Relaxed surfaces of CaAl2O4 (P21/c)

Miller indices refer to the conventional cell with roughly a = 8.0 Å, b = 8.6 Å, c = 10.2 Å, beta = 93.1°. A slab's termination, or an adsorbate's site, needn't be the most stable one. Unless it was free, the lattice is the bulk crystal's, which may come from another functional.

A (11-1) slab (32 Al, 16 Ca and 64 O atoms), relaxed in r2SCAN with the first 42 atoms held:
112
Lattice="11.7058 0 0 -4.7767 11.4687 0 0 0 26.149" pbc="T T F"
O 4.396 3.474 11.28
O 0.383 7.968 11.326
Ca -0.04 10.253 11.299
O -2.232 6.879 11.387
Al 3.565 10.112 11.427
O 3.415 0.759 11.48
O 6.205 1.226 11.548
Al 2.069 7.601 11.589
O 1.37 2.54 11.672
O 10.204 2.866 11.821
Al 4.657 1.907 12.024
O 9.002 0.121 12.125
O 7.089 4.311 12.141
O -2.86 9.619 12.091
O 2.535 6.094 12.379
O 2.79 8.945 12.501
Ca 8.059 2.253 12.619
Al -2.837 7.953 12.639
Al -0.027 2.436 12.716
Ca 5.186 7.805 12.669
O -0.09 0.71 13.071
O 7.355 7.192 13.078
Al 7.293 5.465 13.433
Ca 2.079 0.096 13.48
Ca -0.793 5.648 13.53
Al 5.325 11.417 13.51
O -0.301 10.425 13.648
O 4.731 1.808 13.77
O 0.177 3.59 14.008
O -1.737 7.781 14.024
Al 2.609 5.994 14.125
O 5.348 9.751 14.058
O 8.767 5.035 14.328
O 5.895 5.362 14.477
Al 5.197 0.301 14.56
O 1.061 6.675 14.6
O 3.851 7.142 14.669
Al -1.076 9.258 14.722
O 9.498 1.022 14.762
O 2.105 11.402 14.823
O 2.869 4.427 14.869
Ca 2.529 9.117 14.85
O -0.988 10.268 7.277
Al -1.385 8.993 8.336
Ca 3.252 9.227 8.439
Al 3.745 0.083 8.522
O 5.061 7.698 8.5
O 5.094 10.435 8.503
Ca 4.414 3.083 8.703
O 5.343 0.742 8.849
O 2.781 1.502 8.896
O -1.155 7.416 8.855
O 3.603 5.01 9.074
O -0.244 2.66 9.336
Al 5.831 9.083 9.303
Al 7.982 3.375 9.397
O 6.429 4.068 9.409
O 8.097 1.695 9.493
Al 4.229 6.557 9.529
O 7.575 8.744 9.541
O 9.192 4.518 9.602
O -1.634 10.14 9.657
Ca 10.409 0.789 9.772
Al 6.712 0.707 9.937
Ca 7.821 6.468 9.934
O 2.81 7.508 10.002
O 2.354 10.483 10.168
O 0.796 0.048 10.312
Al -1.006 3.811 10.323
Al 1.927 1.359 10.472
Al -0.711 6.866 10.492
Al -3.279 9.977 10.459
Ca 2.147 4.528 10.779
O -0.082 5.253 10.824
O 5.467 6.247 10.835
O 5.028 9.248 10.898
Al 5.737 4.535 11.023
Al 1.528 3.367 15.126
O 1.799 1.655 15.314
O 7.347 2.648 15.325
O -2.539 10.122 15.251
Ca 5.118 3.373 15.37
Al 7.976 1.036 15.657
Al 5.338 6.542 15.677
Al 5.767 9.393 15.69
Al 8.271 4.09 15.826
O 6.469 7.853 15.837
O 0.135 8.887 15.981
O 4.455 0.393 16.147
Ca -0.555 1.433 16.215
Al 0.553 7.195 16.212
Ca 8.563 7.113 16.377
O 9.779 3.384 16.546
O 4.123 9.23 16.492
Al 3.036 1.345 16.62
O 6.62 10.626 16.608
O 0.836 3.833 16.74
O -0.832 6.206 16.656
Al -0.717 4.527 16.752
O 7.509 5.242 16.813
Al -3.342 10.287 16.846
O 3.662 2.891 17.075
O 8.421 0.485 17.294
O 4.485 6.399 17.253
O 1.923 7.16 17.3
Ca 2.851 4.818 17.446
O 2.204 0.204 17.649
Al 3.521 7.818 17.627
O -2.605 8.935 17.646
Ca -0.763 10.143 17.71
Al 3.874 10.377 17.813
O 3.477 9.102 18.872

A (111) slab (48 Al, 24 Ca and 96 O atoms), relaxed in r2SCAN with the first 68 atoms held:
168
Lattice="11.7058 0 0 -5.7183 12.1179 0 0 0 29.7332" pbc="T T F"
Al 6.405 6.385 11.78
O 3.128 11.176 11.843
Al -2.154 12 11.927
Ca 11.666 0.064 11.983
O 7.694 5.293 12.235
O 7.96 1.829 12.437
O 0.516 6.784 12.37
O 0.782 3.32 12.572
Ca -3.19 8.549 12.824
Al 4.911 8.731 12.879
Al 2.071 2.228 13.027
O -0.37 9.555 12.963
Ca 5.598 2.076 13.129
O 6.052 7.418 13.178
O 5.687 10.252 13.333
O 4.226 0.038 13.554
Al -0.081 7.938 13.577
O 3.474 3.009 13.731
O 10.344 0.919 13.772
Al 9.005 2.063 13.841
O 3.443 8.711 13.844
Al 7.898 4.773 13.888
O 3.14 6 13.889
O 9.372 3.785 13.977
Ca -0.188 4.783 14.095
O -1.627 7.255 14.056
Al -0.393 10.878 14.114
O 1.428 1.099 14.209
Ca 3.29 10.98 14.226
O 6.5 3.824 14.333
O 1.121 11.644 14.544
Al 3.214 4.449 14.697
Al 2.674 7.451 14.779
O -3.613 9.742 14.773
Al -0.12 1.039 15.036
O 0.989 7.864 14.96
Al 6.408 10.156 14.954
O 7.961 5.962 15.19
O 8.3 1.665 15.4
O 1.666 4.39 15.525
Ca 5.792 6.627 15.507
Ca 3.282 0.705 15.638
Al -2.231 6.729 15.619
O -0.997 10.352 15.677
Al 6.902 0.715 15.845
O 5.427 1.704 15.757
O 5.942 11.606 15.844
Al 5.795 3.426 15.893
O 5.638 8.896 15.889
O -0.38 2.48 16.002
O 4.456 4.57 15.961
O -1.132 5.451 16.179
Al -2.543 9.668 16.156
O 3.395 7.354 16.401
Ca 9.202 3.412 16.604
O 3.029 10.189 16.555
Al 1.023 3.26 16.707
O -2.254 8.052 16.77
Al 4.17 8.875 16.854
Ca 0.566 9.057 16.909
O 2.312 2.168 17.162
O 6.84 3.66 17.297
O -3.14 10.822 17.363
O 7.106 0.196 17.498
Ca 3.134 5.424 17.75
Al -0.471 5.607 17.806
O 5.954 6.43 17.89
Al 2.677 11.222 17.953
O 6.038 6.909 7.686
O 10.906 0.7 7.925
O 1.372 6.075 7.901
Ca -0.84 5.38 8.277
O -0.343 10.5 8.268
Ca 1.704 11.148 8.279
O 4.938 1.231 8.436
Al 7.093 5.839 8.372
O 9.801 3.453 8.628
Al -1.433 11.757 8.55
O 8.759 6.228 8.768
Al -0.94 2.092 8.949
O 3.833 4.104 8.872
Al 2.656 5.368 8.913
O -3.101 11.936 8.894
Al 1.48 7.559 9.033
O 3.756 10.444 9.091
O 6.726 4.412 9.243
Ca 5.154 8.177 9.157
O -2.966 9.225 9.183
Al 4.982 11.675 9.163
Ca 2.769 2.073 9.404
O 3.136 7.032 9.378
O -0.147 7.292 9.586
O 0.57 2.65 9.678
Al -3.134 7.645 9.809
O 1.629 9.214 9.85
O 7.408 0.682 9.87
Al -3.74 10.614 9.859
Al 5.76 1.233 9.972
Al 5.169 4.196 10.025
O 6.251 10.88 10.038
O 10.138 0.954 10.394
Ca -0.672 9.51 10.383
Ca 8.617 4.047 10.461
O 1.86 4.943 10.457
O 6.968 7.465 10.512
Al 3.099 9.838 10.659
O -0.863 11.965 10.702
O 5.313 2.642 10.883
Al 0.567 3.89 10.925
O -0.924 4.852 10.87
Al -0.644 6.552 11.094
Al 8.535 0.665 11.203
O 4.999 5.522 11.176
O -2.051 7.576 11.207
O 4.195 8.627 11.285
O -3.102 10.575 11.546
O 2.485 1.251 11.631
Ca 2.975 6.484 11.705
Ca 6.107 11.122 18.028
O 0.609 4.238 18.103
O 0.478 7.031 18.187
O 4.886 8.98 18.448
Al 6.265 4.824 18.53
O -0.574 10.03 18.526
Al -1.98 11.054 18.639
O 4.082 12.084 18.557
Al 2.527 1.599 18.808
O 4.018 0.636 18.863
O 9.487 2.847 18.85
O -1.761 5.642 19.032
Al 5.982 7.769 19.074
O 2.114 10.142 19.221
O 1.234 0.546 19.276
Ca 6.183 1.442 19.272
O 4.662 4.535 19.339
Ca -1.952 8.096 19.35
Al 9.631 1.293 19.708
O 2.83 6.727 19.695
Al 9.04 4.256 19.761
O 7.392 4.806 19.863
Al 1.116 6.993 19.874
O 7.453 8.392 19.883
Al 0.51 9.961 19.924
O 2.525 2.838 20.055
O -2.477 10.315 20.148
Ca 0.326 3.416 20.329
O 5.945 10.575 20.355
O 8.074 1.077 20.49
O 0.342 8.382 20.55
Al 4.1 5.932 20.57
O 5.325 7.162 20.642
Ca 3.928 9.43 20.576
Al -4.104 10.048 20.7
Al 0.438 0.121 20.82
Al 4.034 3.396 20.784
O 0.477 5.67 20.839
O 10.967 1.385 20.862
O 0.322 11.379 20.965
O 4.999 2.035 21.105
Al -1.192 5.849 21.183
O -1.844 4.257 21.297
Al 1.988 11.767 21.362
Ca 3.934 0.109 21.456
Ca 7.378 6.459 21.454
O -2.281 7.106 21.466
O 3.894 4.788 21.809
O -3.996 11.531 21.832
O 3.043 10.698 22.048

A (012) slab (48 Al, 24 Ca and 96 O atoms), relaxed in r2SCAN with the first 56 atoms held:
168
Lattice="7.9373 0 0 0.8928 20.0205 0 0 0 27.8029" pbc="T T F"
Ca 7.596 7.034 11.949
Ca 3.929 7.328 11.908
O 5.497 10.588 12.046
Ca 7.832 12.008 12
Ca 4.375 17.466 11.984
O 4.522 0.436 12.138
O 5.822 5.468 12.073
O 2.522 9.123 12.124
O 2.116 14.017 12.119
O 5.821 15.562 12.143
O 1.223 4.091 12.189
O 2.441 18.991 12.216
Ca 7.386 2.525 12.313
Ca 3.562 12.113 12.278
Ca 8.043 17.571 12.262
Ca 3.116 2.231 12.354
O 7.811 9.253 12.765
O 3.376 5.627 13.363
Al 1.461 9.604 13.431
Al 6.196 9.617 13.354
Al 4.979 4.926 13.527
O 1.119 1.445 13.626
O 5.05 3.163 13.583
Al 1.778 4.972 13.629
O 1.566 11.371 13.575
O 7.617 13.785 13.56
Al 1.294 14.477 13.598
Al 6.03 14.537 13.55
O 5.375 8.098 13.657
O 6.268 18.209 13.697
O 4.969 13.16 13.752
O 1.133 16.202 13.835
Al 2.512 19.784 13.792
Al 5.713 19.895 13.784
O 0.686 6.305 13.902
O 3.823 17 14.174
O 4.114 19.975 14.486
O 5.912 0.751 14.824
O 6.358 10.649 14.757
O 2.076 3.793 14.908
Al 2.225 17.079 14.876
Al 5.425 17.191 14.868
O 1.669 8.856 15.003
Al 5.266 11.982 15.031
O 5.925 15.509 15.034
O 1.669 18.765 14.963
Al 1.014 2.416 15.109
Al 5.75 2.477 15.062
O 7.364 3.169 15.1
O 5.479 5.583 15.084
Al 2.066 12.028 15.133
O 1.994 13.791 15.077
Al 5.584 7.35 15.229
Al 0.848 7.337 15.305
O 3.668 11.327 15.296
O 7.171 7.701 15.895
O 5.573 3.214 7.716
O 6.538 18.505 7.665
Ca 8.549 19.115 7.718
Ca 3.905 0.143 7.779
O 2.69 1.967 7.803
O 5.836 8.537 7.836
Ca 3.61 8.938 7.763
O 6.184 13.545 7.839
O 1.545 16.83 7.785
O 2.752 6.783 7.931
O 2.048 11.061 7.876
Ca 3.61 4.26 8.043
Ca 7.92 9.961 8.06
Ca 8.003 15.065 8.071
Ca 7.31 4.569 8.197
O 7.794 1.541 8.409
Ca 4.227 14.704 8.432
O 7.796 6.643 8.717
O 4.113 18.103 8.67
Al 6.212 2.144 8.925
Al 1.43 2.147 8.962
Al 6.174 7.299 8.994
Al 5.798 17.671 8.991
Al 1.516 7.066 9.099
Al 2.45 12.193 9.137
O 1.852 13.907 9.113
Al 2.553 17.403 9.087
O 1.369 3.947 9.19
O 5.39 5.698 9.213
Al 5.925 12.56 9.25
O 6.019 15.926 9.2
O 5.225 0.811 9.406
O 1.303 8.787 9.437
O 6.527 10.922 9.488
O 4.155 12.658 9.533
O 1.621 18.788 9.649
O 3.904 9.582 9.872
O 6.474 3.286 10.308
O 3.085 16.154 10.262
Al 5.536 9.807 10.433
Al 2.289 9.736 10.508
O 1.668 1.456 10.595
Al 5.337 4.605 10.593
O 6.051 8.104 10.601
O 6.722 13.432 10.57
Al 1.884 14.901 10.621
O 6.231 18.237 10.635
O 3.674 4.027 10.699
Al 1.999 4.622 10.699
O 1.864 6.368 10.714
O 1.839 11.433 10.653
Al 6.66 15.161 10.692
O 8.3 15.781 10.711
Al 1.748 19.958 10.914
Al 6.466 19.969 10.86
O 7.166 0.266 11.51
Ca 3.435 4.929 16.335
Ca 3.975 14.714 16.338
Ca 7.815 19.302 16.291
Ca 7.587 14.437 16.356
O 1.279 1.391 16.506
O 4.533 7.815 16.53
Ca 7.418 9.936 16.542
O 5.858 12.838 16.477
O 2.629 16.562 16.508
O 5.605 17.952 16.454
O 4.893 2.892 16.581
Ca 7.093 5.016 16.645
O 1.204 11.525 16.599
Ca 3.659 19.597 16.629
O 1.493 6.39 16.657
Ca 3.125 9.578 16.857
O 8.033 16.949 17.329
O 6.734 1 17.672
O 3.434 12.966 17.655
Al 6.352 17.088 17.842
Al 1.763 17.106 17.934
Al 0.322 1.794 17.956
Al 5.219 1.784 17.98
O 0.176 3.546 18.003
O 5.313 10.543 18.036
Al 5.021 12.3 17.982
Al 1.851 12.392 18.039
O 5.789 15.416 18.02
O 5.156 5.573 18.081
Al 4.654 7.286 18.243
O 0.733 8.853 18.177
O 2.15 18.805 18.241
O 4.081 0.452 18.274
Al 1.43 7.211 18.28
O 0.763 13.744 18.348
O 2.871 4.273 18.705
O 3.031 7.687 18.683
Al 4.55 4.234 18.967
Al 1.212 4.491 18.951
O 2.083 11.13 19.217
O 0.642 6.037 19.276
O 2.088 16.131 19.322
O 6.223 18.045 19.262
O 5.298 2.812 19.386
O 5.685 8.072 19.358
Al 5.968 9.708 19.417
O 0.998 1.341 19.483
Al 0.872 9.998 19.463
O 5.552 12.952 19.479
Al 6.131 14.514 19.475
Al 5.182 19.314 19.549
Al 0.896 14.982 19.553
Al 2.515 19.816 19.612
O 7.339 10.298 20.222
O 7.399 15.102 20.43
O 3.829 19.328 20.562

A (122) slab (64 Al, 32 Ca and 128 O atoms), relaxed in r2SCAN with the first 80 atoms held:
224
Lattice="13.3994 0 0 4.4667 17.4951 0 0 0 26.9551" pbc="T T F"
O 6.499 4.735 11.334
O 11.986 15.219 11.336
O 6.234 9.753 11.42
O 15.348 13.44 11.424
O 10.727 1.457 11.502
Ca 13.474 3.358 11.475
Al 5.987 14.046 11.521
Al 10.796 5.923 11.656
Al 15.001 9.995 11.748
O 9.082 8.863 11.846
O 15.63 16.23 11.768
O 13.446 0.658 11.898
O 9.121 5.555 12.076
O 4.552 14.845 12.128
O 11.404 7.477 12.206
Al 12.033 13.713 12.226
Al 11.771 0.289 12.318
Ca 9.093 2.854 12.499
O 11.84 4.755 12.472
Al 7.648 9.661 12.453
O 11.686 10.268 12.55
O 2.669 1.477 12.64
O 15.048 8.488 12.638
O 7.4 13.954 12.554
Ca 9.15 15.585 12.703
O 5.915 0.233 12.795
Al 3.018 5.373 12.82
Ca 13.521 6.788 12.806
Al 10.592 8.924 12.756
O 8.254 11.262 12.846
Al 5.942 5.236 12.909
O 5.679 6.963 12.867
Ca 4.233 11.401 12.924
O 10.408 13.44 12.89
O 1.412 4.66 12.958
O 14.783 11.175 13.031
Al 14.825 12.931 13.014
Al 1.131 0.934 13.274
O 4.418 4.386 13.251
O 8.799 0.035 13.472
O 13.239 13.515 13.483
O 4.22 9.163 13.704
Al 7.507 12.615 13.681
Al 7.213 0.619 13.941
O 7.255 2.375 13.924
Ca 4.406 2.149 14.031
Al 2.697 8.313 14.046
O 7.227 8.89 13.997
O 11.63 0.11 14.065
O 13.784 2.287 14.109
O 2.959 6.586 14.088
Ca 8.517 6.761 14.149
Al 5.621 8.177 14.135
Al 11.446 4.626 14.2
O 16.123 13.316 14.16
O 6.99 5.062 14.317
O 5.97 12.072 14.315
Ca 3.955 15.46 14.252
O 10.352 3.282 14.406
O 5.705 17.09 14.401
Al 14.39 3.888 14.502
O 10.198 8.794 14.484
Ca 12.945 10.695 14.456
Al 10.267 13.26 14.638
O 10.635 6.073 14.749
Al 14.472 17.332 14.729
O 8.553 16.2 14.827
O 12.917 7.995 14.88
O 12.956 4.687 15.109
O 8.592 12.892 15.057
Al 7.037 3.555 15.207
O 10.875 14.814 15.187
Al 11.242 7.627 15.299
Al 7.119 16.998 15.435
O 6.69 0.11 15.531
O 2.405 3.796 15.535
Ca 8.564 10.191 15.48
O 11.311 12.092 15.453
O 15.539 8.815 15.621
O 14.519 15.825 15.619
O 9.881 10.567 7.416
O 5.692 6.727 7.467
O 0.743 2.711 7.589
O 12.352 5.281 7.835
O 12.889 10.874 8.032
O 3.707 2.972 8.125
Al 11.363 10.099 8.204
Ca 4.833 1.107 8.288
Al 4.219 7.455 8.26
O 11.789 8.303 8.341
O 3.099 8.874 8.274
Al 8.465 10.441 8.322
Al 13.246 3.9 8.411
O 7.867 8.859 8.431
O 11.8 14.905 8.422
O 6.714 2.513 8.484
Ca 10.282 4.407 8.531
Ca 5.197 4.496 8.517
O 3.244 6.04 8.531
Ca 14.176 9.091 8.506
O 8.051 16.747 8.518
Al 12.449 16.453 8.614
Al 2.105 2.78 8.664
Al 6.765 7.503 8.661
O 16.029 11.818 8.685
O 9.675 1.892 8.75
Al 12.334 6.709 8.88
O 5.166 10.943 8.878
Ca 4.479 13.096 8.871
Al 3.521 10.372 9.134
O 14.051 16.483 9.126
Ca 13.984 12.397 9.224
O 12.116 0.347 9.296
O 7.965 6.439 9.435
Al 15.719 16.405 9.409
Al 8.123 2.405 9.457
O 16.685 15.009 9.531
O 12.046 3.212 9.57
O 1.245 4.257 9.589
O 13.944 6.934 9.589
O 5.323 7.923 9.571
O 7.833 11.456 9.577
Al 11.111 1.741 9.735
Al 2.011 5.897 9.738
O 11.157 17.042 9.694
Ca 9.654 8.087 9.773
Al 7.894 15.633 9.792
Ca 5.365 17.12 9.837
O 2.001 1.552 9.938
O 10.975 6.132 9.92
O 10.764 10.297 9.924
O 6.32 14.774 9.913
Al 10.903 15.161 9.917
O 8.837 3.867 10.129
Al 6.221 11.038 10.249
O 9.322 14.622 10.298
O 13.753 10.216 10.544
O 4.783 1.511 10.59
Al 7.993 5.274 10.728
O 3.167 10.123 10.915
Al 12.126 10.754 10.944
O 12.131 12.529 10.915
O 7.833 1.487 11.009
Al 6.233 0.801 11.097
Al 3.215 0.961 11.073
Ca 9.424 12.239 11.052
O 5.425 12.427 11.095
O 2.888 6.127 11.247
O 7.676 16.692 11.236
Al 16.45 14.727 11.287
Ca 4.326 8.107 11.431
Ca 13.427 16.967 11.398
Ca 4.313 5.442 15.524
Ca 13.078 14.077 15.557
O 5.751 7.422 15.708
O 5.429 14.352 15.719
Al 10.055 16.317 15.668
O 3.214 1.123 15.86
Ca 12.614 1.311 15.903
O 14.206 12.062 15.946
Al 5.424 12.589 15.882
Al 15.805 12.748 15.858
O 9.907 1.02 16.04
Al 9.912 2.795 16.011
O 5.472 3.426 16.04
Al 14.045 8.275 16.227
O 8.285 3.334 16.411
O 3.856 12.039 16.365
Al 2.418 2.512 16.706
O 17.183 16.422 16.658
O 13.201 9.682 16.826
O 11.274 3.252 17.031
O 11.063 7.417 17.035
O 6.637 11.997 17.017
Al 15.602 15.884 17.038
O 6.785 16.271 17.042
Ca 7.74 13.925 17.118
Ca 12.384 5.463 17.183
Al 6.628 7.652 17.217
Al 10.928 11.809 17.22
Al 5.212 15.411 17.163
O 15.348 14.003 17.261
O 0.805 2.094 17.378
O 3.316 5.626 17.384
O 8.095 6.615 17.366
O 7.393 9.292 17.366
O 9.992 10.338 17.385
O 9.819 16.036 17.424
O 14.073 7.11 17.52
Al 13.915 11.144 17.498
Al 10.786 14.64 17.546
Ca 8.054 1.152 17.731
O 9.922 13.202 17.659
Al 5.118 3.177 17.821
O 12.454 14.562 17.829
Ca 4.16 0.453 18.084
O 3.472 2.606 18.077
Al 9.704 6.841 18.075
O 12.363 11.657 18.205
O 6.009 1.732 18.27
Al 1.873 6.047 18.295
Al 6.533 10.77 18.291
Al 14.056 14.592 18.341
Ca 7.863 4.459 18.449
O 5.395 7.51 18.424
Ca 3.442 9.053 18.438
Ca 11.757 9.142 18.424
O 5.055 14.298 18.437
O 14.171 4.691 18.525
Al 8.792 9.649 18.544
O 15.324 11.036 18.471
O 14.705 16.139 18.533
Al 13.573 3.109 18.633
O 10.249 5.247 18.614
O 5.54 4.675 18.682
Al 4.42 6.095 18.696
Ca 3.805 12.442 18.667
Al 10.675 3.451 18.751
O 4.932 10.577 18.83
O 9.15 2.676 18.923
O 9.686 8.268 19.12
O 7.896 10.838 19.366
O 12.157 2.983 19.539
O 2.947 6.822 19.488

A (102) slab (48 Al, 24 Ca and 96 O atoms), relaxed in r2SCAN with the first 64 atoms held:
168
Lattice="8.6037 0 0 0 19.6436 0 0 0 28.3415" pbc="T T F"
Al 0.481 5.729 11.923
Al 3.821 15.55 11.923
Al 5.233 0.598 11.997
Al 7.673 10.419 11.997
Al 3.371 4.814 12.21
Al 0.931 14.636 12.21
Al 4.783 9.504 12.283
Al 8.123 19.326 12.283
O 2.943 3.156 12.562
O 1.358 12.978 12.562
O 0.67 0.924 12.74
O 3.632 10.746 12.74
O 4.169 7.959 12.851
O 6.387 9.72 12.947
O 0.133 17.781 12.851
O 6.518 19.541 12.947
O 3.74 0.533 12.958
O 0.562 10.355 12.958
Ca 1.844 8.368 13.108
Ca 2.458 18.19 13.108
Ca 6.378 3.831 13.167
Ca 6.527 13.653 13.167
O 6.404 6.314 13.403
O 6.502 16.136 13.403
O 0.647 5.976 13.672
O 3.655 15.798 13.672
Al 3.462 2.049 13.822
O 3.73 5.446 13.817
Al 0.839 11.87 13.822
O 0.572 15.268 13.817
Al 4.811 6.809 14.013
Al 8.095 16.631 14.013
Al 0.509 1.649 14.329
Al 3.793 11.47 14.329
O 8.032 3.012 14.524
Al 7.764 6.409 14.519
O 4.874 12.834 14.524
Al 5.141 16.231 14.519
O 4.949 2.482 14.67
O 7.957 12.304 14.67
O 2.102 2.144 14.939
O 2.2 11.966 14.939
Ca 6.146 0.09 15.233
Ca 2.077 4.627 15.174
Ca 6.759 9.912 15.233
Ca 2.225 14.449 15.174
O 8.041 7.924 15.383
O 2.216 8.56 15.395
O 4.864 17.746 15.383
O 2.085 18.382 15.395
O 8.471 0.499 15.491
O 4.435 10.32 15.491
O 4.972 7.534 15.601
O 7.934 17.356 15.601
O 7.245 5.302 15.78
O 5.66 15.124 15.78
Al 7.673 3.644 16.132
Al 3.821 8.775 16.058
Al 5.233 13.466 16.132
Al 0.481 18.597 16.058
Al 0.931 7.86 16.345
Al 3.371 17.682 16.345
Al 4.783 2.729 16.418
Al 8.123 12.551 16.418
O 4.674 9.146 8.05
O 8.231 18.968 8.05
Al 5.194 7.522 8.217
Al 7.712 17.344 8.217
O 0.589 7.82 8.432
O 3.713 17.642 8.432
O 6.566 6.712 8.721
O 6.34 16.534 8.721
O 0.287 4.894 8.916
O 4.015 14.715 8.916
Al 8.268 6.486 8.97
Al 4.638 16.308 8.97
O 3.798 6.99 9.081
O 0.504 16.812 9.081
Ca 2.554 5.054 9.172
Ca 1.748 14.875 9.172
Ca 6.966 0.98 9.262
O 6.412 3.287 9.271
Ca 5.94 10.802 9.262
O 6.494 13.109 9.271
Al 3.599 8.74 9.538
Al 0.703 18.561 9.538
O 3.47 3.143 9.686
O 0.832 12.965 9.686
O 0.194 2.104 9.851
Al 8.026 3.653 9.879
O 4.108 11.925 9.851
Al 4.879 13.475 9.879
Al 0.525 8.64 9.951
Al 3.777 18.462 9.951
Al 5.052 3.343 10.363
O 2.139 9.192 10.38
O 7.916 9.797 10.368
Al 7.853 13.165 10.363
O 2.163 19.013 10.38
O 4.99 19.619 10.368
O 4.976 9.073 10.602
O 7.93 18.895 10.602
Ca 2.088 1.768 10.904
O 8.474 7.116 10.861
Ca 2.214 11.59 10.904
O 4.431 16.937 10.861
Ca 5.99 6.839 11.163
Ca 6.915 16.661 11.163
O 4.894 4.875 11.31
O 2.114 5.629 11.344
O 8.012 14.697 11.31
O 2.188 15.45 11.344
O 7.943 4.482 11.481
O 4.963 14.304 11.481
O 5.641 2.256 11.66
O 7.264 12.078 11.66
O 1.339 6.202 16.682
O 2.963 16.024 16.682
O 3.641 3.976 16.86
O 0.661 13.798 16.86
O 6.415 2.829 16.998
O 0.592 3.582 17.032
O 6.49 12.651 16.998
O 3.71 13.404 17.032
Ca 1.689 1.619 17.179
Ca 2.613 11.441 17.179
Ca 6.39 6.69 17.437
Ca 6.516 16.512 17.437
O 4.172 1.342 17.48
O 0.13 11.164 17.48
O 3.628 9.207 17.739
O 0.674 19.028 17.739
Al 0.75 5.115 17.979
O 0.688 8.483 17.974
O 6.464 9.088 17.961
Al 3.552 14.936 17.979
O 3.614 18.304 17.974
O 6.441 18.91 17.961
Al 8.079 9.64 18.391
Al 4.827 19.461 18.391
Al 3.725 4.804 18.462
O 4.495 6.354 18.49
Al 0.577 14.626 18.462
O 8.41 16.176 18.49
O 7.772 5.314 18.655
O 5.133 15.136 18.655
Al 5.005 9.54 18.803
Al 7.9 19.362 18.803
O 2.11 5.171 19.071
Ca 2.664 7.478 19.08
O 2.192 14.993 19.071
Ca 1.638 17.3 19.08
Ca 6.856 3.404 19.17
Ca 6.05 13.226 19.17
O 8.099 1.468 19.261
O 4.806 11.29 19.261
Al 3.966 1.972 19.372
O 4.589 3.564 19.426
Al 0.336 11.794 19.372
O 8.317 13.386 19.426
O 2.264 1.746 19.62
O 2.038 11.567 19.62
O 4.89 0.638 19.909
O 8.015 10.459 19.909
Al 0.892 0.936 20.124
Al 3.41 10.758 20.124
O 3.93 9.134 20.291
O 0.372 18.955 20.291
